Relaxed structures from a DFT study of gaseous MoO2I; name: iododioxomolybdenum

They can include metastable forms and fragments. An ion may have rearranged or come apart. Learned potentials proposed many of the starting structures.

The cation of MoO2I (1 I, 1 Mo and 2 O atoms, charge +1, singlet), relaxed in ωB97X-D3(BJ):
4
pbc="F F F"
Mo 0.003 0.485 0.275
O 0.523 0.978 -1.199
O 1.287 -0.257 0.973
I -1.813 -1.206 -0.05

The anion of MoO2I (1 I, 1 Mo and 2 O atoms, charge -1, triplet), relaxed in ωB97X-D3(BJ):
4
pbc="F F F"
Mo 0.232 0.141 -0.008
O 0.46 1.271 -1.283
O 1.397 -0.161 1.219
I -2.088 -1.251 0.072
